Relaxed point defects in Hg3SeTe2 (C2)

Each is one defect in a periodic cell, named by the atoms that it adds and removes. Nearby atoms may have rearranged, and its site needn't be the most stable one. Unless it was free, the lattice is the bulk crystal's, which may come from another functional.

One interstitial Ag atom (AgHg24Se8Te16), relaxed in r2SCAN+rVV10 with the lattice free:
49
Lattice="7.6812 9.0225 -0.0033 -0.0687 18.1037 0.062 7.6166 0.0029 10.1391" pbc="T T T"
Hg 0.068 1.548 0.034
Hg 3.864 12.84 0.128
Hg 3.813 17.356 0.056
Hg 7.549 19.732 0.116
Te 5.624 5.629 1.721
Te 5.613 10.169 1.739
Te 1.75 3.42 1.763
Te 1.734 7.929 1.758
Te 1.718 12.455 1.799
Te 5.58 14.737 1.762
Te 1.694 16.947 1.792
Te 5.504 19.223 1.911
Hg 2.607 5.973 3.411
Hg 6.47 8.169 3.36
Hg 10.165 10.444 3.415
Hg 2.577 10.471 3.433
Hg 6.48 12.829 3.443
Hg 10.204 24.08 3.525
Hg 6.495 17.362 3.58
Hg 6.182 21.778 3.581
Se 3.817 4.455 5.093
Se 7.618 6.661 5.077
Se 3.802 8.925 5.071
Se 11.343 8.957 5.112
Se 7.572 11.21 5.077
Se 3.771 13.473 5.079
Se 7.626 15.706 5.119
Se 7.731 20.333 5.085
Hg 5.02 15.067 6.616
Hg 5.082 6.032 6.677
Hg 8.797 8.255 6.695
Hg 5.018 10.508 6.694
Hg 12.114 10.783 6.701
Hg 8.698 12.8 6.717
Hg 9.273 17.077 6.663
Hg 8.92 21.956 6.665
Ag 7.04 18.886 7.177
Te 9.693 5.716 8.42
Te 9.543 10.204 8.441
Te 13.454 12.453 8.38
Te 9.676 14.678 8.401
Te 13.513 16.994 8.412
Te 9.691 19.248 8.436
Te 13.461 21.477 8.417
Te 13.413 25.892 8.494
Hg 7.576 6.07 10.128
Hg 11.395 8.53 10.124
Hg 7.59 15.085 10.171
Hg 11.379 21.944 10.178
